Relaxed point defects in BaSnS3 (Pnma)

Each is one defect in a periodic cell, named by the atoms that it adds and removes. Nearby atoms may have rearranged, and its site needn't be the most stable one. Unless it was free, the lattice is the bulk crystal's, which may come from another functional.

One S vacancy (Ba16S47Sn16, charge +2), loosely relaxed in r2SCAN+rVV10:
79
Lattice="8.5333 -7.8661 0 8.5333 7.8661 0 0 0 14.5577" pbc="T T T"
S 5.644 -2.948 0.029
S 5.638 0.983 0.026
S 14.184 0.982 0.027
S 5.644 4.913 0.029
Sn 9.949 -2.943 0.834
Sn 1.414 0.981 0.836
Sn 9.947 0.98 0.836
Sn 9.95 4.906 0.834
S 8.281 -4.917 1.464
S 8.272 -0.982 1.459
S 8.273 2.947 1.459
S 8.28 6.881 1.466
Ba 4.899 -0.992 2.491
Ba 13.447 -0.979 2.502
Ba 13.447 2.94 2.501
Ba 4.899 2.951 2.492
S 10.998 -2.938 3.053
S 2.454 0.977 3.07
S 10.995 0.982 3.057
S 10.996 4.9 3.054
S 6.72 -2.941 4.2
S 6.653 0.979 4.238
S 15.304 0.981 4.201
S 6.72 4.902 4.195
Ba 9.19 -4.881 4.677
Ba 9.164 -0.964 4.707
Ba 9.162 2.927 4.708
Ba 9.188 6.84 4.678
S 12.607 -0.976 5.829
S 12.608 2.937 5.829
S 3.913 -0.971 5.879
S 3.911 2.932 5.887
Sn 5.767 -3.02 6.425
Sn 14.295 0.98 6.424
Sn 5.778 4.99 6.423
Sn 5.639 0.978 6.451
S 9.954 -2.883 7.249
S 9.88 0.984 7.207
S 7.282 -4.992 7.318
S 7.106 -1.01 7.312
S 15.82 -0.91 7.321
S 7.1 2.967 7.316
S 9.953 4.85 7.252
Sn 11.356 -0.891 8.112
Sn 11.359 2.858 8.111
Sn 11.568 -4.594 8.213
Sn 3.043 -1.311 8.213
S 4.365 0.979 8.681
S 13.065 0.982 8.739
S 4.631 -3.105 8.8
S 13.164 -2.804 8.791
Ba 7.893 -2.939 9.834
Ba 7.855 0.982 9.827
Ba 7.891 4.903 9.834
Ba 7.776 -6.884 9.883
S 10.319 -4.979 10.225
S 1.788 -0.93 10.226
S 10.338 -0.979 10.327
S 10.34 2.944 10.324
S 6.036 -4.899 11.503
S 6.035 -0.988 11.48
S 14.568 -1.005 11.504
S 6.036 2.951 11.48
Ba 3.614 0.984 12.04
Ba 12.126 0.983 12.05
Ba 12.11 -2.96 12.063
Ba 3.579 -2.947 12.066
S 8.767 -6.884 13.068
S 8.769 -2.953 13.078
S 8.761 0.98 13.076
S 8.768 4.915 13.078
Sn 7.093 -4.914 13.712
Sn 7.086 -0.981 13.701
Sn 15.627 -0.988 13.713
Sn 7.087 2.945 13.701
S 11.394 -4.925 14.522
S 2.862 -0.979 14.521
S 11.401 -0.985 14.518
S 11.4 2.945 14.52

One S vacancy (Ba16S47Sn16, charge +1, atomic moments summing to 0.6 μB), loosely relaxed in r2SCAN+rVV10:
79
Lattice="8.5333 -7.8661 0 8.5333 7.8661 0 0 0 14.5577" pbc="T T T"
S 5.639 -2.948 0.028
S 5.633 0.982 0.023
S 14.18 0.983 0.028
S 5.638 4.914 0.029
Sn 9.95 -2.942 0.832
Sn 1.416 0.981 0.837
Sn 9.946 0.981 0.835
Sn 9.95 4.905 0.834
S 8.283 -4.916 1.464
S 8.272 -0.985 1.458
S 8.272 2.948 1.458
S 8.282 6.879 1.464
Ba 4.912 -0.987 2.51
Ba 13.457 -0.974 2.511
Ba 4.912 2.947 2.51
Ba 13.457 2.934 2.511
S 10.997 -2.933 3.051
S 2.455 0.98 3.069
S 10.991 0.98 3.054
S 10.997 4.894 3.052
S 6.746 -2.948 4.18
S 6.679 0.981 4.227
S 15.321 0.98 4.19
S 6.745 4.907 4.181
Ba 9.196 -4.882 4.689
Ba 9.166 -0.961 4.731
Ba 9.166 2.921 4.731
Ba 9.196 6.843 4.689
S 3.933 -0.967 5.839
S 12.615 -0.953 5.804
S 3.93 2.927 5.841
S 12.614 2.915 5.804
Sn 5.754 -3.018 6.407
Sn 5.613 0.979 6.435
Sn 14.282 0.98 6.412
Sn 5.757 4.983 6.41
S 9.974 -2.891 7.245
S 9.895 0.982 7.221
S 9.972 4.856 7.246
S 7.278 -5.002 7.306
S 7.087 -0.997 7.319
S 15.812 -0.904 7.307
S 7.085 2.957 7.319
Sn 11.379 -0.897 8.125
Sn 11.38 2.861 8.124
Sn 11.601 -4.597 8.224
Sn 3.065 -1.306 8.227
S 4.334 0.982 8.71
S 4.611 -3.126 8.847
S 13.147 -2.777 8.845
S 13.063 0.98 8.769
Ba 7.888 -2.94 9.805
Ba 7.842 0.982 9.805
Ba 7.889 4.905 9.806
Ba 7.783 -6.884 9.873
S 10.307 -4.962 10.241
S 1.773 -0.942 10.247
S 10.32 -0.97 10.334
S 10.319 2.932 10.332
S 6.037 -4.898 11.507
S 6.031 -0.99 11.483
S 14.569 -1.004 11.508
S 6.032 2.954 11.483
Ba 3.594 0.983 12.026
Ba 12.118 0.983 12.041
Ba 3.563 -2.95 12.053
Ba 12.097 -2.955 12.053
S 8.768 -6.885 13.073
S 8.764 -2.955 13.076
S 8.758 0.981 13.076
S 8.763 4.917 13.077
Sn 7.092 -4.914 13.714
Sn 7.084 -0.98 13.701
Sn 15.624 -0.987 13.715
Sn 7.084 2.945 13.702
S 11.399 -4.924 14.523
S 2.865 -0.982 14.522
S 11.402 -0.984 14.517
S 11.402 2.945 14.518

One Ba vacancy (Ba15S48Sn16, charge -2), relaxed in r2SCAN+rVV10:
79
Lattice="8.5333 -7.8661 0 8.5333 7.8661 0 0 0 14.5577" pbc="T T T"
S 5.652 -2.936 0.045
S 5.673 0.984 0.05
S 5.652 4.905 0.045
S 14.154 0.984 0.056
Sn 9.989 -2.987 0.841
Sn 1.461 0.983 0.787
Sn 9.999 0.981 0.828
Sn 9.988 4.951 0.843
S 8.277 -4.928 1.485
S 8.317 -0.994 1.466
S 8.316 2.962 1.463
S 8.277 6.896 1.485
Ba 4.922 -0.971 2.517
Ba 13.469 -0.994 2.514
Ba 4.922 2.935 2.515
Ba 13.467 2.959 2.513
S 11.009 -2.934 3.082
S 2.456 0.982 3.055
S 11.027 0.982 3.059
S 11.009 4.9 3.085
S 6.734 -2.942 4.22
S 6.716 0.983 4.248
S 15.266 0.983 4.215
S 6.734 4.907 4.22
Ba 9.196 -4.911 4.726
Ba 9.189 -0.974 4.744
Ba 9.189 2.939 4.743
Ba 9.195 6.876 4.727
S 4.008 -1.004 5.801
S 12.555 -0.973 5.808
S 12.556 2.942 5.808
S 4.009 2.972 5.8
Sn 5.694 -2.942 6.442
Sn 14.23 0.984 6.435
Sn 5.693 4.908 6.442
Sn 5.667 0.983 6.469
S 9.918 -2.933 7.208
S 1.364 0.985 7.174
S 9.925 0.986 7.25
S 9.917 4.901 7.208
S 7.15 -4.914 7.304
S 7.149 -0.988 7.314
S 15.683 -0.988 7.304
S 7.149 2.953 7.314
Sn 11.343 -4.938 8.122
Sn 2.807 -0.958 8.124
Sn 11.372 -0.995 8.126
Sn 11.372 2.965 8.126
S 13.042 -2.954 8.738
S 4.51 -2.945 8.737
S 4.509 0.983 8.719
S 13.049 0.983 8.743
Ba 7.849 -6.882 9.823
Ba 7.895 -2.956 9.823
Ba 7.901 0.984 9.828
Ba 7.895 4.926 9.821
S 10.28 -4.984 10.286
S 1.747 -0.914 10.29
S 10.372 -1.017 10.356
S 10.371 2.986 10.355
S 6.017 -4.886 11.516
S 14.551 -1.013 11.516
S 6.153 -0.943 11.488
S 6.154 2.912 11.484
Ba 12.157 -3.217 12.005
Ba 3.625 -2.68 12.006
Ba 12.141 0.984 12.044
S 8.737 -6.883 13.084
S 8.784 -2.979 13.109
S 8.821 0.983 13.106
S 8.784 4.945 13.108
Sn 7.099 -4.92 13.717
Sn 7.097 -0.96 13.712
Sn 15.633 -0.978 13.717
Sn 7.095 2.928 13.709
S 11.433 -1.014 14.513
S 11.431 2.977 14.513
S 11.417 -4.929 14.553
S 2.883 -0.973 14.556

One Ba vacancy (Ba15S48Sn16, charge -1, atomic moments summing to 0.6 μB), relaxed in r2SCAN+rVV10:
79
Lattice="8.5333 -7.8661 0 8.5333 7.8661 0 0 0 14.5577" pbc="T T T"
S 5.653 -2.921 0.038
S 14.145 0.984 0.047
S 5.651 4.896 0.039
S 5.672 0.989 0.052
Sn 9.991 -2.989 0.843
Sn 1.453 0.982 0.779
Sn 10.013 0.984 0.834
Sn 9.993 4.951 0.846
S 8.273 -4.922 1.472
S 8.323 -0.987 1.466
S 8.325 2.961 1.469
S 8.276 6.892 1.473
Ba 4.917 -0.971 2.528
Ba 13.469 -0.993 2.519
Ba 4.917 2.938 2.527
Ba 13.469 2.959 2.518
S 2.451 0.985 3.043
S 11.007 -2.935 3.081
S 11.031 0.983 3.063
S 11.01 4.901 3.084
S 6.738 -2.941 4.217
S 6.725 0.985 4.241
S 15.264 0.983 4.217
S 6.739 4.908 4.218
Ba 9.19 -4.912 4.727
Ba 9.192 6.878 4.727
Ba 9.191 -0.974 4.751
Ba 9.193 2.94 4.751
S 4.015 -0.998 5.797
S 12.557 -0.981 5.812
S 12.556 2.949 5.812
S 4.014 2.967 5.798
Sn 5.698 -2.94 6.438
Sn 14.227 0.984 6.434
Sn 5.698 4.904 6.438
Sn 5.68 0.983 6.462
S 9.914 -2.94 7.229
S 1.359 0.985 7.183
S 9.915 4.911 7.229
S 7.146 -4.912 7.309
S 7.154 -0.991 7.324
S 15.679 -0.991 7.308
S 9.935 0.985 7.253
S 7.155 2.955 7.325
Sn 11.349 -4.942 8.104
Sn 2.816 -0.955 8.104
Sn 11.379 -0.998 8.122
Sn 11.379 2.967 8.121
S 13.042 -2.966 8.744
S 4.51 -2.936 8.742
S 4.515 0.982 8.719
S 13.047 0.982 8.75
Ba 7.803 -6.883 9.805
Ba 7.892 -2.961 9.822
Ba 7.935 0.984 9.801
Ba 7.892 4.927 9.821
S 10.288 -5.025 10.293
S 1.756 -0.874 10.293
S 10.369 -1.038 10.354
S 10.368 3.005 10.353
S 6.01 -4.87 11.514
S 14.543 -1.033 11.515
S 6.147 -0.911 11.495
S 6.144 2.873 11.502
Ba 12.146 -3.209 12.017
Ba 3.614 -2.689 12.014
Ba 12.132 0.984 12.042
S 8.727 -6.885 13.069
S 8.778 -2.981 13.093
S 8.823 0.984 13.107
S 8.778 4.943 13.093
Sn 7.092 -4.924 13.718
Sn 7.107 -0.955 13.733
Sn 15.626 -0.976 13.72
Sn 7.11 2.931 13.738
S 11.411 -4.934 14.538
S 2.879 -0.972 14.54
S 11.434 -1.02 14.505
S 11.436 2.983 14.506

One Sn vacancy (Ba16S48Sn15, charge -4), relaxed in r2SCAN+rVV10:
79
Lattice="8.5333 -7.8661 0 8.5333 7.8661 0 0 0 14.5577" pbc="T T T"
S 5.647 0.987 0.037
S 14.252 0.987 0.064
Sn 9.971 -2.991 0.835
Sn 9.95 0.984 0.84
Sn 9.968 4.959 0.837
S 8.295 -0.94 1.449
S 8.295 2.912 1.447
S 8.27 -4.712 1.508
S 8.267 6.682 1.509
Ba 4.794 -0.954 2.469
Ba 13.526 -1.002 2.458
Ba 4.795 2.922 2.475
Ba 13.527 2.971 2.458
S 11.034 -2.859 3.082
S 11.031 0.986 3.069
S 11.035 4.826 3.083
S 2.666 0.983 3.344
S 6.718 -2.932 4.23
S 6.723 0.983 4.221
S 15.265 0.985 4.212
S 6.718 4.901 4.228
Ba 9.274 -4.959 4.611
Ba 9.275 6.926 4.613
Ba 9.177 -0.98 4.718
Ba 9.177 2.947 4.717
S 4.02 -1.03 5.828
S 12.561 -0.963 5.816
S 12.561 2.933 5.814
S 4.02 3 5.828
Sn 5.699 -2.945 6.446
Sn 5.671 0.984 6.424
Sn 14.249 0.985 6.438
Sn 5.7 4.913 6.446
S 9.905 -2.942 7.229
S 9.907 0.986 7.23
S 9.905 4.914 7.23
S 7.172 -4.914 7.31
S 7.15 -0.972 7.337
S 15.706 -0.984 7.309
S 1.363 0.986 7.258
S 7.151 2.939 7.335
Sn 11.356 -4.915 8.119
Sn 2.823 -0.979 8.12
Sn 11.364 -0.983 8.108
Sn 11.365 2.953 8.108
S 4.508 0.985 8.731
S 4.507 -2.969 8.772
S 13.041 -2.928 8.771
S 13.048 0.984 8.751
Ba 7.828 0.986 9.831
Ba 7.839 4.913 9.85
Ba 7.849 -6.881 9.877
Ba 7.839 -2.942 9.851
S 10.326 -4.909 10.331
S 1.793 -0.988 10.332
S 10.316 -0.953 10.316
S 10.317 2.924 10.315
S 6.067 -4.905 11.535
S 14.6 -0.992 11.534
S 5.98 -0.933 11.476
S 5.979 2.904 11.473
Ba 3.606 -2.971 12.054
Ba 12.14 -2.926 12.051
Ba 12.184 0.985 12.074
Ba 3.373 0.986 12.35
S 8.756 -6.883 12.985
S 8.785 -2.86 13.007
S 8.743 0.983 13.043
S 8.784 4.827 13.011
Sn 7.079 -1.001 13.684
Sn 7.075 2.972 13.682
Sn 7.257 -4.957 13.759
Sn 15.787 -0.939 13.76
S 11.44 -4.706 14.469
S 5.677 -2.984 14.51
S 2.9 -1.191 14.467
S 11.403 -0.937 14.527
S 11.402 2.903 14.527
S 5.673 4.957 14.509

One Sn vacancy (Ba16S48Sn15, charge -3, atomic moments summing to 0.6 μB), relaxed in r2SCAN+rVV10:
79
Lattice="8.5333 -7.8661 0 8.5333 7.8661 0 0 0 14.5577" pbc="T T T"
S 5.662 0.988 0.035
S 14.256 0.984 0.067
Sn 9.979 -2.993 0.845
Sn 9.951 0.983 0.842
Sn 9.978 4.957 0.845
S 8.282 -4.733 1.522
S 8.298 -0.946 1.465
S 8.3 2.919 1.464
S 8.287 6.703 1.52
Ba 4.861 -0.991 2.43
Ba 4.863 2.963 2.434
Ba 13.506 -0.991 2.464
Ba 13.508 2.96 2.464
S 11.032 -2.885 3.094
S 11.025 0.983 3.068
S 11.034 4.855 3.093
S 2.546 0.986 3.158
S 6.708 -2.93 4.233
S 6.69 0.985 4.218
S 15.26 0.984 4.225
S 6.71 4.901 4.232
Ba 9.201 6.882 4.649
Ba 9.2 -4.913 4.653
Ba 9.177 -0.971 4.715
Ba 9.178 2.94 4.714
S 4.001 -0.986 5.81
S 12.556 -0.968 5.812
S 12.556 2.938 5.812
S 4.001 2.958 5.812
Sn 5.688 -2.949 6.445
Sn 5.669 0.984 6.44
Sn 5.688 4.918 6.445
Sn 14.24 0.984 6.451
S 9.899 -2.941 7.233
S 1.354 0.987 7.23
S 9.901 0.986 7.229
S 9.899 4.914 7.232
S 7.162 -4.911 7.309
S 7.141 -0.977 7.322
S 15.696 -0.988 7.308
S 7.141 2.944 7.32
Sn 11.348 -4.923 8.108
Sn 2.814 -0.971 8.107
Sn 11.362 -0.981 8.106
Sn 11.361 2.952 8.105
S 4.504 -2.95 8.74
S 13.038 -2.946 8.741
S 4.499 0.985 8.74
S 13.039 0.985 8.752
Ba 7.835 0.986 9.836
Ba 7.849 -6.881 9.879
Ba 7.847 -2.943 9.855
Ba 7.846 4.914 9.853
S 10.329 -4.908 10.323
S 1.796 -0.987 10.322
S 10.326 -0.962 10.318
S 10.326 2.931 10.317
S 5.995 -0.945 11.495
S 5.995 2.916 11.495
S 6.076 -4.901 11.553
S 14.61 -0.996 11.55
Ba 3.617 -2.973 12.064
Ba 12.15 -2.923 12.065
Ba 12.191 0.984 12.078
Ba 3.404 0.986 12.318
S 8.782 -6.883 12.975
S 8.795 -2.883 13.023
S 8.75 0.982 13.05
S 8.797 4.847 13.021
Sn 7.101 -1.008 13.694
Sn 7.101 2.978 13.692
Sn 7.278 -4.981 13.761
Sn 15.811 -0.92 13.761
S 11.447 -4.721 14.486
S 5.694 -2.981 14.538
S 2.907 -1.179 14.477
S 11.404 -0.94 14.536
S 11.405 2.904 14.535
S 5.696 4.956 14.536

One interstitial Ba atom (Ba17S48Sn16, charge +2), relaxed in r2SCAN+rVV10:
81
Lattice="8.5333 -7.8661 0 8.5333 7.8661 0 0 0 14.5577" pbc="T T T"
S 5.64 -2.946 0.017
Sn 9.901 -2.949 0.584
Sn 1.421 0.983 0.77
Sn 9.957 0.984 0.774
Sn 9.966 4.917 0.819
S 8.283 -4.894 1.388
S 8.284 -1.001 1.385
S 8.281 2.96 1.459
S 8.281 6.875 1.46
Ba 13.517 -0.914 2.366
Ba 4.985 2.877 2.358
Ba 4.926 -0.986 2.495
Ba 13.459 2.95 2.496
S 10.894 -2.948 2.795
S 11.003 0.94 2.972
S 2.468 1.027 2.967
S 11.017 4.916 3.027
S 6.717 -2.951 4.213
S 6.744 1.007 4.222
S 15.278 0.957 4.223
S 6.627 4.914 4.408
Ba 9.042 -4.982 4.645
Ba 9.047 -0.921 4.645
Ba 9.273 2.929 4.688
Ba 9.278 6.902 4.69
Ba 12.133 -2.962 5.268
S 12.438 -0.253 5.741
S 3.876 2.19 5.734
S 4.037 -1.115 5.797
S 12.572 3.071 5.8
Sn 5.676 -2.951 6.448
Sn 5.733 0.766 6.455
Sn 14.271 1.199 6.459
Sn 6.476 4.917 6.822
S 9.915 -2.949 7.174
S 9.866 4.913 7.24
S 7.227 -4.857 7.319
S 7.224 -1.043 7.316
S 1.28 0.909 7.316
S 9.826 1.052 7.304
S 15.871 -0.812 7.392
S 7.33 2.772 7.386
Sn 11.39 -5.143 8.063
Sn 2.831 -1.025 8.128
Sn 11.396 -0.771 8.056
Sn 11.367 2.982 8.128
S 13.101 -2.957 8.41
S 4.497 -2.953 8.781
S 4.553 0.886 8.786
S 13.09 1.074 8.786
Ba 7.902 -2.947 9.804
Ba 7.917 -6.836 9.915
Ba 7.92 0.938 9.906
Ba 8.001 4.917 9.979
S 10.421 -4.872 10.269
S 10.425 -1.025 10.264
S 1.824 -0.969 10.354
S 10.357 2.936 10.352
S 6.048 -4.895 11.486
S 6.048 -1 11.482
S 14.612 -0.976 11.473
S 6.08 2.946 11.47
Ba 3.607 -2.947 12.036
Ba 12.208 -2.947 11.969
Ba 3.621 0.984 12.006
Ba 12.153 0.986 12.007
S 8.728 -2.947 12.938
S 8.766 -6.891 13.057
S 8.768 0.993 13.056
S 8.783 4.917 13.084
Sn 7.071 -4.911 13.69
Sn 7.072 -0.982 13.686
Sn 15.647 -0.983 13.693
Sn 7.116 2.953 13.69
S 11.404 -4.909 14.429
S 11.405 -0.989 14.431
S 2.875 -0.986 14.503
S 5.64 0.987 14.543
S 14.173 0.985 14.546
S 11.408 2.952 14.503
S 5.65 4.919 14.554

One interstitial Sn atom (Ba16S48Sn17, charge +4), loosely relaxed in r2SCAN+rVV10:
81
Lattice="8.5333 -7.8661 0 8.5333 7.8661 0 0 0 14.5577" pbc="T T T"
S 5.647 -2.948 0.001
S 14.193 0.994 0.003
S 5.675 4.917 -0.001
Sn 9.865 -2.951 0.566
Sn 1.428 0.973 0.809
Sn 9.962 0.991 0.811
Sn 9.991 4.916 0.826
S 8.309 -4.853 1.416
S 8.309 -1.043 1.417
S 8.286 2.959 1.464
S 8.286 6.874 1.466
Ba 13.5 -0.922 2.359
Ba 4.967 2.886 2.351
Ba 4.922 -0.988 2.483
Ba 13.455 2.953 2.485
S 2.479 1.019 3.005
S 11.013 0.951 3.007
S 11.026 4.915 3.044
S 11.102 -2.951 3.127
S 6.702 -2.951 4.195
S 15.251 0.911 4.214
S 6.717 1.054 4.21
S 6.226 4.912 4.512
Ba 9.051 -4.988 4.63
Ba 9.053 -0.914 4.626
Ba 9.255 2.948 4.662
Ba 9.262 6.884 4.664
Sn 12.156 -2.951 5.263
S 12.36 -0.577 5.731
S 3.824 2.543 5.728
S 4.029 -1.009 5.791
S 12.562 2.975 5.789
Sn 5.687 -2.95 6.413
Sn 5.775 0.803 6.431
Sn 14.309 1.165 6.435
S 10.181 -2.948 6.858
Sn 6.327 4.915 6.937
S 9.878 4.916 7.217
S 7.229 -4.85 7.308
S 7.229 -1.051 7.306
S 1.313 0.914 7.266
S 9.849 1.053 7.261
S 15.871 -0.844 7.359
S 7.335 2.808 7.362
Sn 11.389 -5.145 8.096
Sn 2.825 -1.027 8.107
Sn 11.389 -0.759 8.091
Sn 11.36 2.991 8.104
S 13.036 -2.952 8.544
S 4.508 -2.95 8.716
S 4.586 0.933 8.706
S 13.117 1.03 8.706
Ba 7.807 -2.95 9.804
Ba 7.925 -6.84 9.899
Ba 7.925 0.942 9.896
Ba 8.055 4.917 10.006
S 10.378 -4.827 10.243
S 10.377 -1.073 10.238
S 1.863 -0.942 10.341
S 10.396 2.909 10.337
S 6.022 -4.92 11.459
S 6.022 -0.978 11.458
S 14.629 -0.978 11.466
S 6.095 2.947 11.462
Ba 3.611 -2.95 12.038
Ba 12.236 -2.949 11.98
Ba 3.618 1.017 12.028
Ba 12.148 0.952 12.03
S 8.73 -2.95 12.923
S 8.783 -6.861 13.086
S 8.786 0.96 13.085
S 8.801 4.916 13.102
Sn 7.06 -4.912 13.662
Sn 7.063 -0.987 13.66
Sn 15.655 -0.981 13.69
Sn 7.123 2.948 13.686
S 11.404 -4.858 14.498
S 2.879 -0.973 14.502
S 11.409 -1.046 14.505
S 11.412 2.938 14.503
S 5.662 0.974 14.556

One interstitial Sn atom (Ba16S48Sn17, charge +2), relaxed in r2SCAN+rVV10:
81
Lattice="8.5333 -7.8661 0 8.5333 7.8661 0 0 0 14.5577" pbc="T T T"
S 5.575 -2.948 0.02
S 5.845 4.918 0.313
Sn 10.359 4.914 0.734
Sn 9.927 -2.951 0.831
Sn 9.953 0.83 0.838
Sn 1.418 1.136 0.837
S 8.279 -4.843 1.467
S 8.279 -1.057 1.467
S 16.533 -0.39 1.569
S 8.005 2.357 1.576
Sn 7.84 4.916 1.812
Ba 4.981 -0.97 2.552
Ba 13.334 -0.913 2.583
Ba 4.801 2.877 2.581
Ba 13.516 2.934 2.551
S 10.979 -2.951 3.046
S 2.447 0.973 3.043
S 10.983 0.992 3.044
S 11.13 4.914 3.094
S 6.87 4.915 4.046
S 6.735 -2.951 4.241
S 15.269 0.948 4.277
S 6.734 1.017 4.278
Ba 9.169 -4.909 4.757
Ba 9.169 -0.993 4.758
Ba 9.283 2.919 4.803
Ba 9.284 6.909 4.801
S 4.019 -0.969 5.815
S 12.578 -1.041 5.809
S 12.552 2.936 5.814
S 4.044 3.01 5.811
Sn 5.689 -2.951 6.449
Sn 5.69 0.97 6.465
Sn 14.222 0.993 6.463
Sn 5.6 4.915 6.654
S 9.903 -2.948 7.246
S 1.379 0.99 7.237
S 9.914 0.978 7.24
S 7.139 -4.917 7.329
S 7.14 -0.985 7.33
S 15.691 -1.047 7.27
S 7.154 3.009 7.276
S 9.92 4.917 7.254
Sn 11.327 -4.913 8.126
Sn 2.843 -0.989 8.116
Sn 11.328 -0.985 8.126
Sn 11.377 2.955 8.116
S 4.506 -2.95 8.749
S 13.035 0.943 8.743
S 4.499 1.021 8.743
S 12.991 -2.95 8.869
Ba 7.843 -6.894 9.792
Ba 7.846 -2.949 9.794
Ba 7.845 0.995 9.792
Ba 7.898 4.918 9.849
S 10.287 -4.912 10.331
S 1.784 -0.972 10.322
S 10.289 -0.986 10.331
S 10.318 2.94 10.321
S 6.041 -4.915 11.46
S 6.041 -0.983 11.46
S 14.583 -1.021 11.543
S 6.05 2.988 11.541
Ba 3.607 -2.949 11.954
Ba 12.083 -2.95 12.021
Ba 3.594 0.996 11.953
Ba 12.127 0.973 11.953
S 8.811 -6.78 13.052
S 8.733 -2.95 13.054
S 8.811 0.88 13.054
S 8.741 4.917 13.108
Sn 7.049 -4.865 13.685
Sn 7.049 -1.033 13.685
Sn 15.707 -0.775 13.674
Sn 7.173 2.743 13.674
S 11.449 -4.872 14.506
S 11.45 -1.031 14.506
S 2.874 -0.896 14.515
S 5.549 0.91 14.482
S 14.082 1.061 14.482
S 11.409 2.86 14.514

One interstitial Sn atom (Ba16S48Sn17, charge +3, atomic moments summing to 0.6 μB), loosely relaxed in r2SCAN+rVV10:
81
Lattice="8.5333 -7.8661 0 8.5333 7.8661 0 0 0 14.5577" pbc="T T T"
S 5.668 0.981 0.001
S 14.2 0.988 0.003
Sn 9.878 -2.951 0.585
Sn 1.433 0.963 0.807
Sn 9.966 1.001 0.808
Sn 9.971 4.915 0.808
S 8.317 -4.857 1.425
S 8.317 -1.041 1.424
S 8.287 2.953 1.448
S 8.287 6.88 1.448
Ba 13.541 -0.94 2.413
Ba 5.008 2.902 2.411
Ba 4.917 -0.99 2.483
Ba 13.451 2.954 2.484
S 2.477 1.011 3
S 11.012 0.953 3
S 11.01 4.915 3.022
S 11.116 -2.953 3.148
S 6.714 -2.951 4.202
S 6.719 1.011 4.225
S 15.253 0.953 4.225
S 6.635 4.914 4.311
Ba 9.068 -4.979 4.66
Ba 9.067 -0.925 4.654
Ba 9.233 2.948 4.689
Ba 9.237 6.882 4.69
Sn 12.071 -2.951 5.375
S 12.366 -0.495 5.698
S 3.835 2.461 5.696
S 4.034 -1.037 5.785
S 12.567 3.003 5.784
Sn 5.683 -2.951 6.418
Sn 5.745 0.797 6.442
Sn 14.279 1.168 6.443
Sn 6.179 4.914 6.712
S 10.113 -2.945 6.938
S 9.883 4.918 7.227
S 7.226 -4.86 7.312
S 7.227 -1.043 7.311
S 15.779 -0.873 7.34
S 1.342 0.915 7.275
S 9.876 1.055 7.271
S 7.247 2.837 7.341
Sn 11.434 -5.143 8.12
Sn 2.826 -1.041 8.114
Sn 11.43 -0.755 8.116
Sn 11.36 3.008 8.113
S 13.042 -2.95 8.599
S 4.514 -2.95 8.74
S 4.576 0.895 8.738
S 13.107 1.069 8.738
Ba 7.851 -2.95 9.795
Ba 7.913 -6.863 9.867
Ba 7.913 0.967 9.867
Ba 7.955 4.917 9.906
S 10.37 -4.865 10.268
S 1.831 -0.965 10.336
S 10.37 -1.033 10.267
S 10.365 2.934 10.335
S 6.045 -4.914 11.455
S 6.045 -0.985 11.453
S 14.613 -0.97 11.475
S 6.081 2.939 11.475
Ba 3.611 -2.948 12.017
Ba 12.205 -2.949 11.98
Ba 3.612 0.993 12.024
Ba 12.144 0.975 12.023
S 8.727 -2.95 12.934
S 8.788 -6.857 13.082
S 8.79 0.955 13.08
S 8.792 4.916 13.069
Sn 7.074 -4.914 13.661
Sn 7.073 -0.984 13.66
Sn 15.654 -0.99 13.689
Sn 7.122 2.958 13.688
S 11.42 -4.868 14.534
S 2.881 -0.984 14.491
S 11.424 -1.035 14.539
S 11.415 2.947 14.491
S 5.662 4.917 14.55
S 5.657 -2.949 14.552

S in place of one Ba atom (Ba15S49Sn16, charge +2), relaxed in r2SCAN+rVV10:
80
Lattice="8.5333 -7.8661 0 8.5333 7.8661 0 0 0 14.5577" pbc="T T T"
S 14.074 0.982 0.023
S 5.758 0.983 0.228
Sn 9.977 -3.014 0.844
Sn 1.382 0.979 0.761
Sn 10.041 0.979 0.84
Sn 9.977 4.974 0.845
S 8.232 -4.913 1.443
S 8.232 6.875 1.445
S 8.369 -1.035 1.552
S 8.369 2.998 1.552
Ba 4.865 -0.977 2.539
Ba 13.451 -1.009 2.507
Ba 4.864 2.937 2.541
Ba 13.453 2.969 2.506
S 2.389 0.978 3.013
S 10.998 -2.964 3.068
S 11.035 0.981 3.066
S 11 4.924 3.069
S 6.827 0.98 4.147
S 6.735 -2.947 4.208
S 6.735 4.907 4.208
S 15.178 0.979 4.259
Ba 9.141 -4.927 4.702
Ba 9.14 6.886 4.704
Ba 9.238 -1.014 4.772
Ba 9.238 2.974 4.772
S 4.07 -1.01 5.708
S 4.071 2.974 5.709
S 12.5 -1.044 5.87
S 12.499 3.005 5.869
Sn 5.799 0.979 6.311
Sn 5.698 -2.939 6.411
Sn 5.7 4.899 6.411
Sn 14.14 0.98 6.459
S 1.381 0.982 7.144
S 9.966 0.982 7.247
S 7.083 -4.926 7.339
S 7.215 -1.04 7.286
S 15.616 -0.981 7.34
S 7.217 3.001 7.286
S 9.908 -3.117 7.394
S 9.91 5.084 7.399
Sn 11.476 -5.042 7.971
Sn 2.944 -0.859 7.972
Sn 11.365 -1.06 8.167
Sn 11.368 3.023 8.168
S 4.714 0.982 8.528
S 13.015 -3.082 8.82
S 4.485 -2.826 8.818
S 12.977 0.98 8.786
Ba 8.021 0.982 9.672
Ba 7.546 -6.885 9.835
Ba 7.761 -2.967 9.777
Ba 7.757 4.93 9.777
S 10.551 -5.839 10.361
S 10.287 -1.107 10.363
S 2.017 -0.064 10.359
S 10.286 3.072 10.363
S 5.9 -4.795 11.516
S 14.433 -1.109 11.518
S 6.046 -0.709 11.586
S 6.047 2.671 11.588
S 4.899 0.982 11.721
Ba 12.007 -3.204 12.044
Ba 3.475 -2.697 12.042
Ba 12.059 0.982 12.038
S 8.616 -6.886 13.041
S 8.676 -2.96 13.013
S 8.676 4.922 13.012
S 8.761 0.981 13.134
Sn 7.015 -4.922 13.716
Sn 15.549 -0.982 13.717
Sn 7.153 -0.974 13.934
Sn 7.154 2.941 13.935
S 11.36 -4.962 14.508
S 11.409 -1.043 14.486
S 2.827 -0.946 14.509
S 11.408 3.003 14.486
S 5.581 -2.89 14.553
S 5.581 4.855 14.555
